Relaxed structures: Pnma Co2Si(100) on P63/mmc Lu(10-10)

3 cells of Co2Si(100) on 4 of Lu(10-10), with [001] along [1-210]; the film is strained by +0.2% and −0.5% in the plane and +0.3% along its normal. The learned potential PET-MAD placed the film on the substrate, for up to three pairs of terminations. DFT then relaxed up to 6 Å on each side of the interface, with the rest of the substrate held and the rest of the film rigid, and the same atoms of each slab alone.

The interface (60 Co, 32 Lu and 30 Si atoms), relaxed in r2SCAN+rVV10:
122
Lattice="6.9997 0 0 0 10.9207 0 0 0 35.84" pbc="T T F"
Lu 1.745 4.093 6.999
Lu 5.245 4.093 6.999
Lu 1.745 9.553 6.999
Lu 5.245 9.553 6.999
Lu 0 1.362 7.998
Lu 3.5 1.362 7.998
Lu 0 6.822 7.998
Lu 3.5 6.822 7.998
Lu -0.001 4.092 9.865
Lu 3.499 4.092 9.865
Lu -0.001 9.553 9.865
Lu 3.499 9.553 9.865
Lu 1.747 1.361 10.873
Lu 5.247 1.361 10.873
Lu 1.747 6.821 10.873
Lu 5.247 6.821 10.873
Lu 1.741 4.093 12.914
Lu 5.213 9.553 12.857
Lu 1.774 9.555 12.957
Lu 5.319 4.096 13.135
Lu 0.007 1.226 13.694
Lu 3.397 1.385 13.717
Lu 3.395 6.806 13.719
Lu 0.01 6.966 13.695
Lu 0.069 9.565 15.879
Lu 4.042 9.567 16.127
Lu 0.599 4.106 16.244
Lu 3.563 4.106 16.152
Lu 5.192 1.739 16.3
Lu 5.192 6.474 16.301
Lu 1.753 0.925 16.641
Lu 1.754 7.288 16.642
Co 6.367 0.414 17.832
Co 5.777 4.108 17.756
Co 6.365 7.8 17.833
Co 2.626 2.618 18.137
Co 2.627 5.597 18.137
Co 2.531 9.568 18.076
Si 0.256 2.387 18.708
Si 0.256 5.828 18.708
Si 0.378 9.568 18.8
Co 5.015 9.568 18.826
Si 3.693 0.465 18.86
Co 4.974 2.232 18.923
Co 4.975 5.983 18.924
Si 3.694 7.751 18.86
Co 1.467 0.557 19.414
Si 3.862 4.107 19.421
Co 1.467 7.658 19.414
Co 1.468 4.108 19.559
Co 6.087 0.453 20.159
Co 6.113 4.107 20.164
Co 6.087 7.763 20.16
Co 3.041 9.568 20.445
Co 3.026 2.231 20.51
Co 3.026 5.984 20.51
Co 0.593 2.295 21.09
Co 0.592 5.92 21.09
Co 0.614 9.568 21.086
Si 5.283 2.271 21.287
Si 5.283 5.945 21.287
Si 5.273 9.568 21.252
Si 1.811 0.465 21.685
Si 1.811 7.751 21.685
Si 1.781 4.108 21.783
Co 4.093 0.451 21.905
Co 4.083 4.108 21.866
Co 4.093 7.766 21.905
Co 6.547 0.464 22.509
Co 6.523 4.107 22.519
Co 6.547 7.749 22.51
Co 2.565 2.275 22.902
Co 2.565 5.94 22.902
Co 2.561 9.568 22.883
Co 5.011 2.292 23.541
Co 5.011 5.932 23.541
Co 5.011 9.572 23.541
Si 0.323 2.285 23.67
Si 0.323 5.925 23.67
Si 0.323 9.565 23.67
Si 3.82 0.469 24.147
Si 3.82 4.109 24.147
Si 3.82 7.75 24.147
Co 1.508 0.466 24.301
Co 1.508 4.106 24.301
Co 1.508 7.746 24.301
Co 6.11 0.467 24.915
Co 6.11 4.107 24.915
Co 6.11 7.747 24.915
Co 3.009 2.288 25.284
Co 3.009 5.928 25.284
Co 3.009 9.569 25.284
Co 0.62 2.286 25.951
Si 5.305 2.287 25.994
Co 0.62 5.926 25.951
Si 5.305 5.927 25.994
Co 0.62 9.566 25.951
Si 5.305 9.567 25.994
Si 1.769 0.467 26.599
Co 4.11 0.468 26.593
Si 1.769 4.107 26.599
Co 4.11 4.108 26.593
Si 1.769 7.747 26.599
Co 4.11 7.748 26.593
Co 6.474 0.465 27.352
Co 6.474 4.106 27.352
Co 6.474 7.746 27.352
Co 2.675 2.286 27.705
Co 2.675 5.927 27.705
Co 2.675 9.567 27.705
Co 5.007 2.288 28.209
Co 5.007 5.928 28.209
Co 5.007 9.568 28.209
Si 0.359 2.286 28.354
Si 0.359 5.926 28.354
Si 0.359 9.566 28.354
Si 3.773 0.468 28.817
Si 3.773 4.108 28.817
Si 3.773 7.748 28.817
Co 1.534 0.466 28.946
Co 1.534 4.107 28.946
Co 1.534 7.747 28.946

The strained slab of Pnma Co2Si(100) alone (60 Co and 30 Si atoms), relaxed in r2SCAN+rVV10:
90
Lattice="6.9997 0 0 0 10.9207 0 0 0 24" pbc="T T F"
Co 6.202 0.471 6.473
Co 6.202 4.111 6.473
Co 6.203 7.752 6.473
Co 2.568 2.291 6.714
Co 2.568 5.931 6.714
Co 2.568 9.572 6.714
Si 0.324 2.291 7.266
Si 0.324 5.931 7.266
Si 0.325 9.572 7.266
Si 3.727 0.471 7.459
Si 3.726 4.111 7.46
Si 3.727 7.751 7.459
Co 5.008 2.291 7.56
Co 5.008 5.931 7.559
Co 5.008 9.571 7.56
Co 1.444 0.471 8.02
Co 1.444 4.111 8.02
Co 1.444 7.751 8.02
Co 6.076 0.471 8.732
Co 6.076 4.111 8.732
Co 6.076 7.751 8.732
Co 2.991 2.291 9.014
Co 2.991 5.931 9.014
Co 2.991 9.571 9.014
Co 0.573 2.291 9.654
Co 0.573 5.931 9.654
Co 0.573 9.571 9.653
Si 5.257 2.291 9.855
Si 5.257 5.931 9.855
Si 5.257 9.571 9.855
Si 1.778 0.47 10.261
Si 1.778 4.111 10.261
Si 1.778 7.751 10.261
Co 4.06 0.471 10.438
Co 4.06 4.112 10.438
Co 4.06 7.752 10.438
Co 6.511 0.469 11.066
Co 6.511 4.11 11.066
Co 6.511 7.75 11.066
Co 2.533 2.29 11.433
Co 2.533 5.931 11.433
Co 2.533 9.571 11.433
Co 4.979 2.295 12.093
Co 4.979 5.935 12.093
Co 4.979 9.575 12.093
Si 0.29 2.288 12.222
Si 0.29 5.928 12.222
Si 0.29 9.568 12.222
Si 3.787 0.472 12.698
Si 3.787 4.113 12.698
Si 3.787 7.753 12.698
Co 1.476 0.469 12.853
Co 1.476 4.109 12.853
Co 1.476 7.749 12.853
Co 6.078 0.47 13.466
Co 6.078 4.11 13.466
Co 6.078 7.75 13.466
Co 2.977 2.291 13.836
Co 2.977 5.932 13.836
Co 2.977 9.572 13.836
Co 0.587 2.289 14.503
Si 5.273 2.29 14.545
Co 0.587 5.929 14.503
Si 5.273 5.93 14.545
Co 0.587 9.569 14.503
Si 5.273 9.571 14.545
Co 4.078 0.471 15.145
Co 4.078 4.111 15.145
Co 4.078 7.751 15.145
Si 1.736 0.47 15.151
Si 1.736 4.11 15.151
Si 1.736 7.75 15.151
Co 6.442 0.469 15.904
Co 6.442 4.109 15.904
Co 6.442 7.749 15.904
Co 2.643 2.289 16.257
Co 2.643 5.93 16.257
Co 2.643 9.57 16.257
Co 4.975 2.291 16.761
Co 4.975 5.931 16.761
Co 4.975 9.571 16.761
Si 0.327 2.289 16.905
Si 0.327 5.929 16.905
Si 0.327 9.569 16.905
Si 3.741 0.471 17.369
Si 3.741 4.111 17.369
Si 3.741 7.752 17.369
Co 1.502 0.47 17.497
Co 1.502 4.11 17.497
Co 1.502 7.75 17.497

The interface (60 Co, 32 Lu and 30 Si atoms), relaxed in r2SCAN+rVV10:
122
Lattice="6.9997 0 0 0 10.9207 0 0 0 35.84" pbc="T T F"
Lu 1.745 4.093 6.811
Lu 5.245 4.093 6.811
Lu 1.745 9.553 6.811
Lu 5.245 9.553 6.811
Lu 0 1.362 7.811
Lu 3.5 1.362 7.811
Lu 0 6.822 7.811
Lu 3.5 6.822 7.811
Lu -0.001 4.092 9.678
Lu 3.499 4.092 9.678
Lu -0.001 9.553 9.678
Lu 3.499 9.553 9.678
Lu 1.747 1.361 10.685
Lu 5.247 1.361 10.685
Lu 1.747 6.821 10.685
Lu 5.247 6.821 10.685
Lu 1.781 9.551 12.596
Lu 5.239 9.55 12.609
Lu 5.263 4.089 12.748
Lu 1.778 4.087 12.764
Lu 0.027 1.441 13.606
Lu 3.469 1.417 13.647
Lu 0.027 6.735 13.604
Lu 3.469 6.758 13.648
Lu 0.009 9.544 15.347
Lu 3.576 9.545 15.357
Lu 0.206 4.085 16.164
Lu 3.648 4.083 16.34
Lu 5.256 0.947 16.42
Lu 5.257 7.218 16.418
Lu 1.794 0.845 16.677
Lu 1.795 7.322 16.677
Co 5.76 9.543 17.708
Co 5.662 2.749 17.867
Co 5.66 5.417 17.867
Co 1.14 9.543 18.187
Si 3.454 9.543 18.37
Co 1.127 2.38 18.456
Co 1.127 5.784 18.454
Si 3.424 2.271 18.615
Si 3.424 5.893 18.615
Si 6.959 0.475 18.876
Si 6.958 7.689 18.875
Co 4.677 0.463 19.121
Co 4.677 7.702 19.12
Si 6.973 4.083 19.198
Co 4.574 4.082 19.391
Co 2.258 0.433 19.677
Co 2.257 7.732 19.677
Co 2.292 4.082 19.8
Co 6.255 9.542 20.109
Co 6.18 2.226 20.191
Co 6.18 5.939 20.191
Co 3.773 9.542 20.673
Si 1.46 2.232 20.899
Co 3.77 2.23 20.861
Si 1.46 5.932 20.898
Co 3.77 5.934 20.861
Si 1.485 9.542 20.872
Si 4.974 0.406 21.391
Si 4.974 7.759 21.391
Co 0.275 0.422 21.532
Co 0.263 4.082 21.539
Co 0.275 7.743 21.532
Si 4.942 4.083 21.557
Co 2.704 0.407 22.142
Co 2.703 7.756 22.142
Co 2.667 4.081 22.165
Co 5.758 2.234 22.578
Co 5.758 5.933 22.578
Co 5.746 9.544 22.554
Co 1.185 2.259 23.173
Co 1.185 5.904 23.173
Co 1.182 9.542 23.176
Si 3.484 2.26 23.324
Si 3.484 5.901 23.324
Si 3.484 9.541 23.324
Si 6.983 0.441 23.814
Si 6.983 4.081 23.814
Si 6.983 7.721 23.814
Co 4.673 0.447 23.946
Co 4.673 4.087 23.946
Co 4.673 7.727 23.946
Co 2.271 0.443 24.553
Co 2.271 4.083 24.553
Co 2.271 7.723 24.553
Co 6.169 2.262 24.952
Co 6.169 5.902 24.952
Co 6.169 9.542 24.952
Si 1.462 2.263 25.643
Co 3.776 2.261 25.608
Si 1.462 5.903 25.643
Co 3.776 5.901 25.608
Si 1.462 9.543 25.643
Co 3.776 9.541 25.608
Si 4.979 0.442 26.224
Si 4.979 4.082 26.224
Si 4.979 7.722 26.224
Co 0.289 0.443 26.276
Co 0.289 4.083 26.276
Co 0.289 7.723 26.276
Co 2.69 0.441 26.931
Co 2.69 4.081 26.931
Co 2.69 7.721 26.931
Co 5.832 2.262 27.395
Co 5.832 5.902 27.395
Co 5.832 9.542 27.395
Co 1.179 2.264 27.881
Co 1.179 5.904 27.881
Co 1.179 9.544 27.881
Si 3.45 2.263 28.227
Si 3.45 5.903 28.227
Si 3.45 9.543 28.227
Co 4.676 0.442 28.579
Si 6.956 0.444 28.569
Co 4.676 4.082 28.579
Si 6.956 4.084 28.569
Co 4.676 7.723 28.579
Si 6.956 7.724 28.569
Co 2.229 0.443 29.145
Co 2.229 4.083 29.145
Co 2.229 7.723 29.145

The strained slab of Pnma Co2Si(100) alone (60 Co and 30 Si atoms), relaxed in r2SCAN+rVV10:
90
Lattice="6.9997 0 0 0 10.9207 0 0 0 25.6" pbc="T T F"
Co 5.7 2.261 7.2
Co 5.7 5.901 7.2
Co 5.7 9.541 7.2
Co 1.149 2.261 7.773
Si 3.444 2.261 7.753
Co 1.149 5.901 7.773
Si 3.444 5.901 7.753
Co 1.149 9.541 7.773
Si 3.444 9.541 7.753
Si 6.959 0.441 8.154
Si 6.959 4.081 8.154
Si 6.959 7.721 8.154
Co 4.692 0.441 8.484
Co 4.692 4.081 8.484
Co 4.692 7.721 8.484
Co 2.349 0.441 8.951
Co 2.349 4.081 8.951
Co 2.349 7.721 8.951
Co 6.178 2.261 9.428
Co 6.179 5.901 9.428
Co 6.179 9.541 9.428
Si 1.474 2.261 10.116
Co 3.785 2.261 10.061
Si 1.474 5.901 10.116
Co 3.785 5.901 10.061
Si 1.474 9.541 10.116
Co 3.785 9.541 10.061
Si 4.963 0.442 10.712
Si 4.963 4.082 10.712
Si 4.963 7.722 10.712
Co 0.271 0.441 10.752
Co 0.271 4.081 10.752
Co 0.271 7.721 10.752
Co 2.684 0.44 11.377
Co 2.684 4.08 11.377
Co 2.684 7.721 11.377
Co 5.755 2.263 11.818
Co 5.755 5.903 11.818
Co 5.755 9.543 11.818
Co 1.18 2.261 12.401
Co 1.18 5.901 12.401
Co 1.18 9.541 12.402
Si 3.482 2.259 12.561
Si 3.482 5.9 12.561
Si 3.482 9.54 12.561
Si 6.981 0.44 13.05
Si 6.981 4.08 13.05
Si 6.981 7.72 13.05
Co 4.671 0.446 13.183
Co 4.671 4.086 13.183
Co 4.671 7.726 13.183
Co 2.269 0.442 13.789
Co 2.269 4.082 13.789
Co 2.269 7.722 13.789
Co 6.167 2.261 14.189
Co 6.167 5.901 14.189
Co 6.167 9.541 14.189
Co 3.774 2.26 14.845
Co 3.774 5.9 14.845
Co 3.774 9.54 14.845
Si 1.46 2.262 14.88
Si 1.46 5.902 14.88
Si 1.46 9.542 14.88
Co 0.288 0.442 15.513
Si 4.977 0.441 15.46
Co 0.288 4.082 15.513
Si 4.977 4.081 15.46
Co 0.288 7.722 15.513
Si 4.977 7.721 15.46
Co 2.688 0.44 16.167
Co 2.688 4.08 16.167
Co 2.688 7.72 16.167
Co 5.831 2.261 16.631
Co 5.831 5.901 16.631
Co 5.831 9.541 16.631
Co 1.178 2.263 17.118
Co 1.178 5.903 17.118
Co 1.178 9.543 17.118
Si 3.449 2.262 17.464
Si 3.449 5.902 17.464
Si 3.449 9.542 17.464
Co 4.674 0.441 17.816
Si 6.955 0.443 17.806
Co 4.674 4.081 17.816
Si 6.955 4.083 17.806
Co 4.674 7.722 17.816
Si 6.955 7.723 17.806
Co 2.227 0.442 18.382
Co 2.227 4.082 18.382
Co 2.227 7.723 18.382

The interface (60 Co, 32 Lu and 30 Si atoms), relaxed in r2SCAN+rVV10:
122
Lattice="6.9997 0 0 0 10.9207 0 0 0 35.84" pbc="T T F"
Lu 1.745 4.093 6.844
Lu 5.245 4.093 6.844
Lu 1.745 9.553 6.844
Lu 5.245 9.553 6.844
Lu 0 1.362 7.843
Lu 3.5 1.362 7.843
Lu 0 6.822 7.843
Lu 3.5 6.822 7.843
Lu -0.001 4.092 9.71
Lu 3.499 4.092 9.71
Lu -0.001 9.553 9.71
Lu 3.499 9.553 9.71
Lu 1.747 1.361 10.718
Lu 5.247 1.361 10.718
Lu 1.747 6.821 10.718
Lu 5.247 6.821 10.718
Lu 1.808 9.554 12.611
Lu 5.241 4.093 12.713
Lu 5.302 9.556 12.699
Lu 1.808 4.095 12.859
Lu 0.058 1.497 13.645
Lu 0.054 6.693 13.644
Lu 3.503 1.322 13.69
Lu 3.504 6.868 13.687
Lu 0.122 9.552 15.205
Lu 3.658 4.102 15.705
Lu 6.663 4.104 15.98
Lu 5.283 0.69 16.432
Lu 5.274 7.517 16.431
Lu 2.576 9.57 16.674
Lu 1.834 1.889 16.755
Lu 1.834 6.324 16.752
Co 4.326 2.412 17.936
Co 4.326 5.801 17.938
Co 4.535 9.566 18.104
Si 6.807 9.567 18.054
Si 6.575 2.321 18.245
Si 6.576 5.892 18.244
Co 0.869 4.107 18.603
Si 3.093 4.106 18.553
Co 0.934 0.469 18.676
Si 3.355 0.497 18.695
Co 0.933 7.745 18.674
Si 3.354 7.716 18.695
Co 5.591 0.512 19.346
Co 5.512 4.107 19.323
Co 5.59 7.701 19.345
Co 2.435 2.29 19.698
Co 2.435 5.923 19.698
Co 2.475 9.567 19.678
Co 0.027 9.567 20.349
Co 0.042 2.292 20.424
Co 0.042 5.922 20.423
Si 4.713 2.287 20.477
Si 4.713 5.926 20.478
Si 4.749 9.567 20.515
Si 1.255 4.107 20.929
Si 1.244 0.457 20.955
Si 1.244 7.757 20.954
Co 3.544 0.465 21.093
Co 3.535 4.107 21.082
Co 3.544 7.748 21.093
Co 5.954 4.107 21.739
Co 5.971 0.465 21.752
Co 5.971 7.749 21.752
Co 2.017 2.291 22.122
Co 2.017 5.925 22.122
Co 2.01 9.568 22.119
Co 4.452 2.286 22.75
Co 4.452 5.925 22.751
Co 4.453 9.565 22.766
Si 6.751 2.291 22.896
Si 6.751 5.926 22.896
Si 6.757 9.569 22.887
Si 3.253 0.464 23.372
Si 3.253 4.104 23.372
Si 3.253 7.744 23.372
Co 0.943 0.47 23.505
Co 0.943 4.11 23.505
Co 0.943 7.75 23.505
Co 5.52 0.466 24.15
Co 5.52 4.106 24.15
Co 5.52 7.747 24.15
Co 2.478 2.285 24.502
Co 2.478 5.925 24.502
Co 2.478 9.565 24.502
Co 0.032 2.284 25.149
Co 0.032 5.924 25.149
Co 0.032 9.565 25.149
Si 4.739 2.287 25.31
Si 4.739 5.927 25.31
Si 4.739 9.567 25.31
Si 1.237 0.465 25.727
Si 1.237 4.105 25.727
Si 1.237 7.745 25.727
Co 3.55 0.466 25.938
Co 3.55 4.107 25.938
Co 3.55 7.747 25.938
Co 5.978 0.464 26.565
Co 5.978 4.104 26.565
Co 5.978 7.744 26.565
Co 2.036 2.286 26.845
Co 2.036 5.926 26.845
Co 2.036 9.567 26.845
Co 4.424 2.289 27.569
Co 4.424 5.929 27.569
Co 4.424 9.569 27.569
Co 0.988 0.468 28.054
Si 6.7 2.289 28.07
Co 0.988 4.108 28.054
Si 6.7 5.929 28.07
Co 0.988 7.748 28.054
Si 6.7 9.569 28.07
Si 3.309 0.469 28.303
Si 3.309 4.109 28.303
Si 3.309 7.749 28.303
Co 5.564 0.47 28.849
Co 5.564 4.11 28.849
Co 5.564 7.75 28.849
Co 2.146 2.289 29.087
Co 2.146 5.93 29.087
Co 2.146 9.57 29.087

The strained slab of Pnma Co2Si(100) alone (60 Co and 30 Si atoms), relaxed in r2SCAN+rVV10:
90
Lattice="6.9997 0 0 0 10.9207 0 0 0 24" pbc="T T F"
Co 4.494 2.289 6.512
Co 4.494 5.929 6.512
Co 4.493 9.569 6.512
Si 6.723 2.289 6.611
Si 6.723 5.929 6.611
Si 6.722 9.569 6.611
Si 3.313 0.469 7.054
Si 3.313 4.109 7.054
Si 3.313 7.749 7.054
Co 0.965 0.469 7.241
Co 0.965 4.109 7.242
Co 0.965 7.75 7.242
Co 5.637 0.469 7.74
Co 5.637 4.109 7.74
Co 5.637 7.749 7.74
Co 2.428 2.289 8.078
Co 2.428 5.929 8.078
Co 2.428 9.569 8.078
Co 0.055 2.289 8.846
Si 4.716 2.289 8.835
Co 0.055 5.929 8.846
Si 4.716 5.929 8.836
Co 0.055 9.57 8.846
Si 4.716 9.569 8.835
Si 1.254 0.469 9.445
Si 1.254 4.109 9.446
Si 1.254 7.75 9.446
Co 3.559 0.469 9.493
Co 3.559 4.109 9.492
Co 3.559 7.749 9.492
Co 5.973 0.469 10.149
Co 5.973 4.11 10.149
Co 5.973 7.75 10.149
Co 2.059 2.29 10.53
Co 2.059 5.93 10.53
Co 2.059 9.57 10.53
Co 4.478 2.287 11.136
Co 4.478 5.928 11.136
Co 4.478 9.568 11.136
Si 6.772 2.291 11.311
Si 6.772 5.931 11.311
Si 6.772 9.571 11.311
Si 3.279 0.466 11.782
Si 3.279 4.106 11.782
Si 3.279 7.746 11.782
Co 0.968 0.472 11.915
Co 0.968 4.112 11.915
Co 0.968 7.753 11.915
Co 5.546 0.469 12.56
Co 5.546 4.109 12.56
Co 5.546 7.749 12.56
Co 2.504 2.287 12.911
Co 2.504 5.928 12.911
Co 2.504 9.568 12.911
Co 0.058 2.287 13.558
Co 0.058 5.927 13.558
Co 0.058 9.567 13.558
Si 4.765 2.289 13.719
Si 4.765 5.929 13.719
Si 4.765 9.569 13.719
Si 1.262 0.467 14.136
Si 1.262 4.107 14.136
Si 1.262 7.748 14.136
Co 3.575 0.469 14.347
Co 3.575 4.109 14.347
Co 3.575 7.749 14.347
Co 6.004 0.466 14.974
Co 6.004 4.107 14.974
Co 6.004 7.747 14.974
Co 2.061 2.289 15.255
Co 2.061 5.929 15.255
Co 2.061 9.569 15.255
Co 4.45 2.291 15.978
Co 4.45 5.931 15.978
Co 4.45 9.571 15.978
Co 1.013 0.47 16.464
Si 6.726 2.291 16.48
Co 1.013 4.11 16.464
Si 6.726 5.932 16.48
Co 1.013 7.75 16.464
Si 6.726 9.572 16.48
Si 3.334 0.471 16.712
Si 3.334 4.111 16.712
Si 3.334 7.752 16.712
Co 5.589 0.472 17.258
Co 5.589 4.112 17.258
Co 5.589 7.753 17.258
Co 2.171 2.292 17.496
Co 2.171 5.932 17.496
Co 2.171 9.572 17.496
